Relaxed structures: CsVN2

In CsVN2, every N atom was replaced by P or As. Each began in the structure of CsVN2, and the atoms and the lattice relaxed within its symmetry.

CsVN2 (Fd-3m), relaxed in LDA (VASP):
{"group": "Fd-3m", "origin": 2, "cell": {"a": 8.239}, "sites": [["Cs", "8a", 0.125, 0.125, 0.125], ["N", "16d", 0, 0, 0.5], ["V", "8b", 0.125, 0.125, 0.625]]}

CsVN2 (Fd-3m), relaxed in OFR2 (VASP):
{"group": "Fd-3m", "origin": 2, "cell": {"a": 8.303}, "sites": [["Cs", "8a", 0.125, 0.125, 0.125], ["N", "16d", 0, 0, 0.5], ["V", "8b", 0.125, 0.125, 0.625]]}

CsVN2 (Fd-3m), relaxed in r2SCAN+D3(BJ)-ATM+SOC (our DFT code):
{"group": "Fd-3m", "origin": 2, "cell": {"a": 8.299}, "sites": [["Cs", "8a", 0.125, 0.125, 0.125], ["N", "16d", 0, 0, 0.5], ["V", "8b", 0.125, 0.125, 0.625]]}

CsVP2 (Fd-3m), unstable to distortion according to a learned potential, relaxed in PBEsol (our DFT code):
{"group": "Fd-3m", "origin": 2, "cell": {"a": 10.064}, "sites": [["Cs", "8a", 0.125, 0.125, 0.125], ["P", "16d", 0, 0, 0.5], ["V", "8b", 0.125, 0.125, 0.625]]}

CsVP2 (Fd-3m), unstable to distortion according to a learned potential, relaxed in r2SCAN+D3(BJ)-ATM+SOC (our DFT code):
{"group": "Fd-3m", "origin": 2, "cell": {"a": 10.086}, "sites": [["Cs", "8a", 0.125, 0.125, 0.125], ["P", "16d", 0, 0, 0.5], ["V", "8b", 0.125, 0.125, 0.625]]}

CsVP2 (Fd-3m), unstable to distortion according to a learned potential, relaxed in HSE06 (our DFT code):
{"group": "Fd-3m", "origin": 2, "cell": {"a": 10.073}, "sites": [["Cs", "8a", 0.125, 0.125, 0.125], ["P", "16d", 0, 0, 0.5], ["V", "8b", 0.125, 0.125, 0.625]]}

CsVAs2 (Fd-3m), unstable to distortion according to a learned potential, relaxed in PBEsol (our DFT code):
{"group": "Fd-3m", "origin": 2, "cell": {"a": 10.443}, "sites": [["As", "16d", 0, 0, 0.5], ["Cs", "8a", 0.125, 0.125, 0.125], ["V", "8b", 0.125, 0.125, 0.625]]}

CsVAs2 (Fd-3m), unstable to distortion according to a learned potential, relaxed in LDA (VASP):
{"group": "Fd-3m", "origin": 2, "cell": {"a": 10.35}, "sites": [["As", "16d", 0, 0, 0.5], ["Cs", "8a", 0.125, 0.125, 0.125], ["V", "8b", 0.125, 0.125, 0.625]]}

CsVAs2 (Fd-3m), unstable to distortion according to a learned potential, relaxed in OFR2 (VASP):
{"group": "Fd-3m", "origin": 2, "cell": {"a": 10.441}, "sites": [["As", "16d", 0, 0, 0.5], ["Cs", "8a", 0.125, 0.125, 0.125], ["V", "8b", 0.125, 0.125, 0.625]]}

CsVAs2 (Fd-3m), unstable to distortion according to a learned potential, relaxed in r2SCAN+D3(BJ)-ATM+SOC (our DFT code):
{"group": "Fd-3m", "origin": 2, "cell": {"a": 10.458}, "sites": [["As", "16d", 0, 0, 0.5], ["Cs", "8a", 0.125, 0.125, 0.125], ["V", "8b", 0.125, 0.125, 0.625]]}

CsVAs2 (Fd-3m), unstable to distortion according to a learned potential, relaxed in HSE06 (our DFT code):
{"group": "Fd-3m", "origin": 2, "cell": {"a": 10.455}, "sites": [["As", "16d", 0, 0, 0.5], ["Cs", "8a", 0.125, 0.125, 0.125], ["V", "8b", 0.125, 0.125, 0.625]]}
